Relaxed point defects in Cu2MgSiS4 (Pmn21)

Each is one defect in a periodic cell, named by the atoms that it adds and removes. Nearby atoms may have rearranged, and its site needn't be the most stable one. Unless it was free, the lattice is the bulk crystal's, which may come from another functional.

One interstitial Hg atom (Cu16HgMg8S32Si8), loosely relaxed in r2SCAN:
65
Lattice="7.5434 6.4059 -6.17 7.5434 -6.4059 -6.17 -7.5434 6.4059 -6.17" pbc="T T T"
S 7.588 4.425 -16.367
S 5.496 7.464 -16.223
Cu 5.684 5.29 -15.465
Mg 3.638 4.387 -13.642
S 3.808 1.889 -13.489
S 1.407 5.65 -13.478
S 11.308 1.912 -13.338
S 3.765 8.331 -13.333
S 5.825 5.399 -13.177
S 7.468 2.262 -13.027
Cu 9.371 1.178 -12.368
Si 7.477 4.294 -12.389
Cu 1.929 1.148 -12.287
Cu 5.613 1.094 -12.304
Cu 13.253 1.242 -12.31
Cu 5.672 7.547 -12.34
Cu 1.848 7.603 -12.328
Si 0.034 10.806 -12.335
Hg 2.793 3.854 -11.321
S -0.023 4.488 -10.28
S 7.464 -2.003 -10.246
S 7.518 4.388 -10.245
S 9.603 1.077 -10.111
S -1.984 7.379 -10.098
S 2.061 7.412 -10.074
S 5.501 7.451 -10.074
S 11.337 -2.39 -10.031
S 5.461 1.046 -10.011
S 2.082 1.057 -9.966
S 3.746 -2.325 -9.931
Cu 9.448 -1.144 -9.513
Si 11.314 2.065 -9.294
Mg -0.002 2.227 -9.337
Mg 7.534 2.153 -9.285
Si 3.772 8.449 -9.301
Mg 0.021 8.571 -9.311
Cu 1.913 -1.128 -9.204
Cu 5.597 -1.137 -9.233
Cu -1.919 5.245 -9.24
Cu 5.816 5.393 -9.162
Cu 1.819 5.309 -9.142
Si 3.806 1.98 -9.005
S 3.932 4.115 -8.936
S 5.715 -1.111 -6.96
S -1.782 5.342 -6.967
S 7.593 -4.073 -6.853
S 1.671 -1.122 -6.947
S 3.733 1.646 -6.916
S -0.027 2.313 -6.887
S -5.779 5.379 -6.945
S 1.652 5.383 -6.864
S 7.525 2.377 -6.842
S 5.897 5.473 -6.837
Mg 3.795 4.091 -6.439
Si 7.528 -2.005 -6.294
Mg 3.705 -2.265 -6.201
Cu 5.785 1.06 -6.17
Mg -3.79 4.157 -6.21
Si -0.063 4.334 -6.203
Cu 1.7 1.031 -6.128
S 1.994 0.964 -3.895
S 3.757 -2.308 -3.748
Si 3.787 1.906 -3.238
Cu 1.862 -1.186 -3.058
Mg -0.007 2.174 -3.128

One interstitial Hg atom (Cu16HgMg8S32Si8, charge -2), relaxed in r2SCAN:
65
Lattice="7.5434 6.4059 -6.17 7.5434 -6.4059 -6.17 -7.5434 6.4059 -6.17" pbc="T T T"
S 5.34 7.454 -16.224
Cu 5.694 5.257 -15.445
S 3.882 2.04 -13.44
S 11.29 1.975 -13.35
S 3.783 8.442 -13.347
S 1.873 5.438 -13.225
S 5.904 5.389 -13.172
S 7.569 2.331 -13.026
Cu 9.406 1.147 -12.369
Si 7.632 4.378 -12.406
Cu 1.911 7.558 -12.362
Cu 5.686 7.556 -12.426
Cu 13.14 1.096 -12.305
Cu 5.693 1.181 -12.337
Si 0.442 4.095 -12.259
Mg 3.84 4.276 -12.284
Si 0.05 10.626 -12.325
Cu 0.617 0.576 -12.182
Hg 2.118 2.556 -11.074
S 7.658 4.507 -10.27
S 7.573 -1.852 -10.249
S -0.08 10.475 -10.209
S 5.665 1.064 -10.064
S 9.519 1.093 -10.088
S -0.017 4.626 -10.128
S -2.06 7.4 -10.141
S 2.159 7.432 -10.094
S 5.559 7.592 -10.142
S 11.353 -2.266 -10.049
S 0.927 0.526 -9.978
S 3.81 -2.234 -9.895
S 4.187 4.439 -9.752
Si 3.96 2.26 -9.435
Cu 9.516 -1.093 -9.306
Si 11.22 2.099 -9.322
Mg 7.57 2.288 -9.306
Cu 2.056 5.194 -9.275
Mg 0.029 8.291 -9.272
Si 3.821 8.519 -9.309
Cu 1.818 -1.384 -9.226
Mg -0.317 2.362 -9.213
Cu -1.96 5.301 -9.192
Cu 5.702 -1.078 -9.121
Cu 6.005 5.593 -9.142
S 3.858 1.945 -7.259
S 7.283 -4.104 -7.167
S 1.843 -1.081 -6.964
S -5.797 5.263 -6.983
S 1.765 5.387 -6.982
S 6.069 -1.13 -6.89
S 7.559 2.229 -6.885
S 5.916 5.339 -6.895
S -1.706 5.399 -6.943
S 0.051 2.36 -6.799
Mg 3.982 -2.163 -6.276
Cu 1.961 1.127 -6.268
Mg 3.818 4.158 -6.335
Cu 5.698 1.013 -6.237
Mg -3.733 4.249 -6.172
Si 0.039 4.404 -6.193
S 2.125 1.076 -3.961
S 3.78 -2.281 -3.805
Mg 0.102 2.269 -3.344
Si 3.852 2.116 -3.188
Cu 1.975 -1.051 -3.086

One interstitial Hg atom (Cu16HgMg8S32Si8, charge -4), loosely relaxed in r2SCAN:
65
Lattice="7.5434 6.4059 -6.17 7.5434 -6.4059 -6.17 -7.5434 6.4059 -6.17" pbc="T T T"
S 5.323 7.477 -16.263
Hg 7.729 5.47 -15.711
Cu 4.925 5.384 -15.354
S 3.958 1.987 -13.437
S 11.329 1.951 -13.341
S 3.709 8.389 -13.3
S 7.629 2.207 -13.12
Si 7.626 4.532 -13.098
S 5.443 5.473 -13.132
S 1.683 5.387 -13.011
Cu 13.261 1.136 -12.366
Cu 2.069 1.154 -12.437
Mg 3.697 4.129 -12.358
Cu 5.786 1.148 -12.324
Cu 9.416 1.054 -12.335
Si 0.02 4.281 -12.335
Cu 1.794 7.594 -12.297
Cu 5.665 7.587 -12.35
Si 0.144 10.828 -12.12
S 7.572 4.639 -10.653
S 7.276 -1.953 -10.248
S 0.064 4.184 -10.178
S -1.711 9.851 -10.165
S 3.658 -2.332 -10.086
S 2.386 1.275 -10.137
S -2.137 6.932 -10.119
S 9.399 1.126 -10.038
S 5.694 1.219 -10.023
S 2.067 7.417 -10.042
S 5.553 7.566 -10.049
S 3.91 4.314 -9.906
S 10.603 -2.189 -9.838
Si -3.495 8.632 -9.454
Cu 5.401 -0.983 -9.3
Mg 0.076 1.82 -9.325
Si 11.163 2.036 -9.264
Si 4.011 2.306 -9.258
Mg 7.6 2.645 -9.337
Cu 5.894 5.371 -9.289
Mg -0.18 8.194 -9.308
Si 3.782 8.486 -9.304
Cu -1.877 4.9 -9.202
Cu 1.888 5.242 -9.197
Cu 8.937 -0.888 -9.083
Cu 2.77 -0.638 -8.947
S 3.964 2.163 -7.131
S -5.763 5.436 -7.11
S 5.874 -1.129 -6.993
S -1.661 5.334 -6.984
S 5.955 5.406 -7.001
S 7.637 -4.143 -6.852
S 0.05 2.265 -6.851
S 7.576 2.373 -6.914
S 1.819 5.265 -6.902
S 2.28 -0.858 -6.806
Mg -3.785 4.271 -6.383
Cu 5.806 1.06 -6.162
Cu 2.033 1.308 -6.158
Si 0.035 4.308 -6.197
Mg 3.962 -2.284 -6.076
Mg 4.058 4.3 -5.891
S 2.18 1.138 -3.89
S 3.659 -2.354 -3.678
Cu 1.772 -1.03 -3.235
Mg 0.157 2.241 -3.161

One interstitial Hg atom (Cu16HgMg8S32Si8, charge -3, atomic moments summing to 0.5 μB), loosely relaxed in r2SCAN:
65
Lattice="7.5434 6.4059 -6.17 7.5434 -6.4059 -6.17 -7.5434 6.4059 -6.17" pbc="T T T"
S 5.363 7.442 -16.262
Hg 7.752 5.321 -15.685
Cu 4.953 5.356 -15.34
S 3.958 1.999 -13.438
S 11.337 1.966 -13.343
S 3.732 8.369 -13.3
S 7.641 2.308 -13.144
S 5.551 5.457 -13.13
Si 7.641 4.546 -12.968
S 1.683 5.4 -13.015
Cu 13.26 1.135 -12.371
Cu 2.071 1.151 -12.438
Mg 3.716 4.151 -12.384
Cu 9.414 1.104 -12.346
Cu 5.802 1.196 -12.343
Si 0.02 4.287 -12.336
Cu 1.801 7.602 -12.3
Cu 5.684 7.587 -12.347
Si 0.119 10.855 -12.163
S 7.576 4.63 -10.614
S 7.283 -1.949 -10.247
S 0.064 4.201 -10.18
S -1.722 9.854 -10.198
S 3.681 -2.333 -10.087
S 2.337 1.223 -10.129
S -2.146 6.938 -10.123
S 9.426 1.124 -10.046
S 5.667 1.213 -10.037
S 2.066 7.429 -10.042
S 5.554 7.554 -10.049
S 3.876 4.286 -9.925
S 10.61 -2.186 -9.831
Si -3.501 8.63 -9.457
Cu 5.407 -0.985 -9.302
Mg 0.063 1.856 -9.304
Si 11.2 2.016 -9.264
Si 3.968 2.278 -9.27
Mg 7.596 2.605 -9.326
Cu 5.85 5.356 -9.307
Mg -0.184 8.199 -9.338
Si 3.789 8.485 -9.306
Cu -1.867 4.915 -9.195
Cu 1.882 5.258 -9.199
Cu 8.939 -0.884 -9.085
Cu 2.75 -0.689 -8.921
S 3.938 2.137 -7.141
S -5.761 5.433 -7.115
S 5.871 -1.118 -6.995
S -1.656 5.374 -6.98
S 5.927 5.408 -7.024
S 7.577 2.39 -6.896
S 1.809 5.308 -6.903
S 7.638 -4.138 -6.849
S 2.19 -0.89 -6.776
S 0.049 2.292 -6.849
Mg -3.773 4.268 -6.392
Cu 5.8 1.068 -6.168
Cu 2.011 1.3 -6.156
Si 0.034 4.339 -6.195
Mg 3.959 -2.277 -6.074
Mg 4.025 4.295 -5.914
S 2.178 1.134 -3.891
S 3.686 -2.372 -3.674
Cu 1.803 -1.038 -3.232
Mg 0.154 2.242 -3.158

One interstitial Hg atom (Cu16HgMg8S32Si8, charge -1, atomic moments summing to 0.5 μB), loosely relaxed in r2SCAN:
65
Lattice="7.5434 6.4059 -6.17 7.5434 -6.4059 -6.17 -7.5434 6.4059 -6.17" pbc="T T T"
S 7.581 4.445 -16.375
S 5.493 7.521 -16.232
Cu 5.681 5.343 -15.497
Mg 3.661 4.277 -13.76
S 3.78 1.838 -13.625
S 1.438 5.595 -13.434
S 11.301 1.921 -13.35
S 3.755 8.337 -13.33
S 5.839 5.409 -13.213
S 7.438 2.261 -13.001
Cu 9.361 1.192 -12.372
Si 7.462 4.297 -12.389
Cu 5.524 1.122 -12.32
Cu 1.993 1.194 -12.306
Cu 13.253 1.261 -12.319
Cu 5.666 7.531 -12.343
Cu 1.84 7.572 -12.333
Si 0.037 10.809 -12.341
Hg 3.134 3.967 -11.32
S 0.052 4.432 -10.284
S 7.47 -1.979 -10.248
S 7.473 4.361 -10.241
S 11.339 -2.279 -10.056
S 9.592 1.123 -10.108
S -1.785 7.338 -10.052
S 2.047 7.414 -10.072
S 5.488 7.44 -10.071
S 5.444 1.038 -10.005
S 2.091 1.062 -9.982
S 3.742 -2.326 -9.928
Cu 9.446 -1.093 -9.509
Mg 7.511 2.144 -9.284
Si 11.308 2.099 -9.287
Mg 0.023 2.209 -9.338
Si 3.762 8.441 -9.32
Mg 0.068 8.609 -9.267
Cu 1.91 -1.115 -9.209
Cu 5.593 -1.142 -9.231
Cu -1.846 5.211 -9.247
Cu 1.816 5.318 -9.148
Cu 5.792 5.385 -9.144
Si 3.789 1.939 -8.953
S 3.898 4.069 -8.856
S 5.716 -1.124 -6.955
S -1.799 5.339 -6.963
S 1.67 -1.138 -6.948
S -0.044 2.322 -6.9
S 7.525 2.381 -6.854
S -5.777 5.381 -6.932
S 1.633 5.393 -6.867
S 7.619 -4.079 -6.832
S 3.723 1.626 -6.849
S 5.892 5.482 -6.829
Mg 3.776 4.09 -6.371
Si 7.525 -2.021 -6.282
Mg 3.701 -2.262 -6.176
Mg -3.798 4.159 -6.208
Si -0.082 4.34 -6.205
Cu 1.644 1.006 -6.099
Cu 5.818 1.041 -6.124
S 1.773 0.924 -3.865
S 3.755 -2.268 -3.725
Si 3.775 1.824 -3.453
Mg -0.076 2.206 -3.095
Cu 1.813 -1.199 -3.049

One interstitial Hg atom (Cu16HgMg8S32Si8, charge +1, atomic moments summing to 0.8 μB), loosely relaxed in r2SCAN:
65
Lattice="7.5434 6.4059 -6.17 7.5434 -6.4059 -6.17 -7.5434 6.4059 -6.17" pbc="T T T"
S 7.578 4.429 -16.374
S 5.479 7.453 -16.228
Cu 5.693 5.3 -15.451
Mg 3.739 4.382 -13.654
S 3.834 1.924 -13.455
S 1.501 5.545 -13.351
S 11.296 1.913 -13.336
S 3.758 8.33 -13.328
S 5.853 5.419 -13.154
S 7.492 2.279 -13.016
Cu 9.378 1.159 -12.35
Si 7.514 4.31 -12.379
Cu 5.65 1.095 -12.304
Cu 1.93 1.223 -12.265
Cu 13.213 1.197 -12.315
Cu 1.841 7.585 -12.337
Cu 5.666 7.569 -12.336
Si 0.031 10.795 -12.339
Hg 2.606 3.715 -11.328
S -0.068 4.457 -10.274
S 7.485 -1.989 -10.24
S 7.553 4.41 -10.24
S 9.592 1.059 -10.091
S -1.996 7.389 -10.08
S 2.048 7.413 -10.078
S 5.491 7.447 -10.075
S 11.33 -2.364 -10.022
S 5.481 1.026 -10.018
S 3.748 -2.335 -9.937
S 2.075 1.033 -9.943
Cu 9.427 -1.13 -9.425
Cu 5.598 -1.152 -9.251
Si 11.303 2.06 -9.289
Mg -0.035 2.193 -9.294
Mg 7.538 2.176 -9.303
Si 3.765 8.442 -9.298
Mg 0.018 8.58 -9.3
Cu 1.914 -1.162 -9.2
S 3.942 4.102 -9.166
Cu -1.951 5.253 -9.223
Cu 1.807 5.298 -9.197
Cu 5.838 5.397 -9.167
Si 3.829 1.959 -9.036
S 5.714 -1.073 -6.98
S -1.773 5.346 -6.956
S 7.537 -4.096 -6.871
S 1.699 -1.096 -6.948
S 3.759 1.736 -6.936
S -0.013 2.308 -6.856
S 7.542 2.366 -6.854
S -5.79 5.415 -6.926
S 1.654 5.384 -6.91
S 5.875 5.438 -6.872
Mg 3.773 4.15 -6.478
Si 7.457 -2.041 -6.285
Mg 3.715 -2.265 -6.202
Cu 5.783 1.088 -6.152
Mg -3.794 4.164 -6.216
Si -0.051 4.336 -6.2
Cu 1.75 1.051 -6.129
S 2.011 0.978 -3.887
S 3.749 -2.314 -3.749
Si 3.783 1.943 -3.234
Mg -0.014 2.174 -3.159
Cu 1.886 -1.159 -3.032

One interstitial Hg atom (Cu40HgMg20S80Si20, charge +2), relaxed in r2SCAN:
161
Lattice="15.0869 0 0 7.5434 -6.4059 -12.3401 7.5434 12.8117 -6.17" pbc="T T T"
S 15.077 4.465 -16.422
S 22.611 4.372 -16.319
S 17.143 7.429 -16.248
S 20.606 7.437 -16.223
S 28.095 7.433 -16.238
S 24.649 7.455 -16.216
S 18.859 4.112 -16.085
S 26.378 4.11 -16.06
Si 18.86 2.066 -15.454
Mg 15.084 2.221 -15.476
Mg 22.631 2.106 -15.404
Si 26.392 2.06 -15.439
Cu 13.18 5.273 -15.412
Cu 16.978 5.271 -15.417
Cu 20.716 5.272 -15.39
Cu 24.512 5.287 -15.393
S 18.862 8.311 -13.352
S 11.3 1.944 -13.307
S 18.861 1.947 -13.321
S 26.398 8.354 -13.334
S 15.053 -4.051 -13.093
S 24.356 -1.052 -13.137
S 13.348 -1.015 -13.146
S 16.815 -1.02 -13.145
S 20.906 -1.044 -13.13
S 16.808 5.348 -13.144
S 13.358 5.352 -13.143
S 20.906 5.352 -13.126
S 24.348 5.368 -13.124
S 15.083 8.669 -13.075
S 22.616 -4.107 -13.03
S 15.082 2.295 -13.021
S 22.628 2.283 -12.973
S 22.627 8.713 -13.011
Mg 11.31 -2.198 -12.381
Mg 18.86 -2.191 -12.385
Si 22.631 -2.066 -12.379
Si 15.08 -1.984 -12.377
Mg 11.31 4.2 -12.397
Mg 18.855 4.192 -12.392
Si 15.082 4.336 -12.386
Si 22.631 4.336 -12.369
Cu 13.214 7.518 -12.354
Cu 16.948 7.518 -12.364
Cu 9.403 -5.257 -12.348
Cu 13.201 -5.276 -12.32
Cu 16.91 -5.206 -12.316
Cu 20.742 -5.249 -12.334
Cu 9.41 1.108 -12.313
Cu 16.956 1.149 -12.324
Cu 20.749 1.12 -12.316
Cu 13.211 1.151 -12.321
Cu 20.771 7.522 -12.345
Cu 24.498 7.544 -12.339
S 7.549 -1.968 -10.239
S 15.088 -1.942 -10.25
S 15.08 4.451 -10.247
S 22.637 4.451 -10.235
S 13.032 1.039 -10.05
S 13.006 7.405 -10.082
S 17.16 7.428 -10.088
S 20.621 7.401 -10.066
S 9.594 7.464 -10.065
S 19.096 10.412 -10.064
S 9.58 1.018 -10.036
S 17.125 1.038 -10.05
S 20.575 1.027 -10.045
S 11.316 -2.311 -9.918
S 18.848 -2.302 -9.936
S 11.301 4.095 -9.942
S 18.852 4.091 -9.936
S 11.354 10.527 -9.919
Mg 7.535 -4.235 -9.37
Si 11.317 -4.367 -9.317
Si 18.847 -4.341 -9.299
Mg 15.08 -4.183 -9.289
Cu 13.187 -1.131 -9.255
Cu 20.728 -1.144 -9.265
Si 11.302 2.055 -9.307
Si 18.853 2.051 -9.295
Mg 7.533 2.2 -9.326
Mg 15.079 2.203 -9.311
Cu 13.171 5.243 -9.254
Cu 20.723 5.238 -9.259
Cu 9.451 5.294 -9.271
Cu 16.983 5.257 -9.258
Mg 15.066 8.431 -9.294
Si 18.899 8.386 -9.317
Si 11.319 8.471 -9.306
Mg 22.645 8.614 -9.314
Cu 9.445 -1.143 -9.222
Cu 16.988 -1.127 -9.247
S 18.853 1.946 -7.154
S 11.306 1.956 -7.166
S 11.329 8.341 -7.167
S 18.837 8.356 -7.183
S 5.804 -1.043 -6.985
S 13.388 -1.019 -6.979
S 16.823 -1.04 -6.972
S 13.362 5.339 -6.98
S 16.805 5.338 -6.982
S 9.271 5.396 -6.999
S 20.877 5.399 -6.99
S 9.25 11.791 -6.984
S 20.909 11.799 -6.979
S 9.251 -1.037 -6.928
S 7.498 2.346 -6.858
S 7.532 8.721 -6.856
S 13.329 11.65 -6.878
S 15.083 2.283 -6.85
S 15.097 8.608 -6.83
S 16.823 11.689 -6.738
Mg 11.347 -2.228 -6.388
Si 7.511 -2.108 -6.292
Si 7.531 4.406 -6.26
Mg 18.85 -2.216 -6.22
Si 15.102 -2.054 -6.216
Cu 5.662 1.123 -6.169
Cu 13.202 1.14 -6.174
Cu 16.956 1.128 -6.163
Cu 9.371 1.184 -6.242
Mg 11.298 4.209 -6.25
Mg 18.856 4.195 -6.238
Si 15.084 4.321 -6.209
Cu 13.197 7.484 -6.15
Cu 9.41 7.559 -6.173
Cu 20.743 7.564 -6.162
Mg 11.172 10.536 -6.176
Si 7.539 10.761 -6.218
Cu 16.987 7.476 -6.145
Mg 19.019 10.528 -6.136
Si 15.049 10.579 -6.081
S 7.381 -2.139 -4.124
S 15.133 -1.948 -4.076
S 15.09 4.448 -4.071
S 7.546 4.629 -4.13
S 9.526 1.277 -3.957
S 17.146 1.043 -3.885
S 5.518 1.057 -3.88
S 13.003 1.056 -3.896
S 13.031 7.441 -3.879
S 17.144 7.428 -3.875
S 5.484 7.478 -3.887
S 9.591 7.481 -3.895
S 3.783 4.106 -3.77
S 11.327 4.163 -3.77
Hg 9.522 -1.149 -3.192
Mg 15.085 2.2 -3.153
Mg 7.441 2.444 -3.231
Cu 13.279 -1.081 -3.072
Cu 17.028 -1.124 -3.085
Si 3.769 2.071 -3.123
Si 11.335 2.141 -3.122
Cu 5.62 5.311 -3.08
Cu 9.465 5.324 -3.078
Cu 13.21 5.284 -3.06
Cu 16.992 5.258 -3.073
Cu 5.689 -1.07 -3.01
Cu 7.522 0.132 -1.465
S 3.776 1.952 -0.985
S 11.283 1.954 -0.995
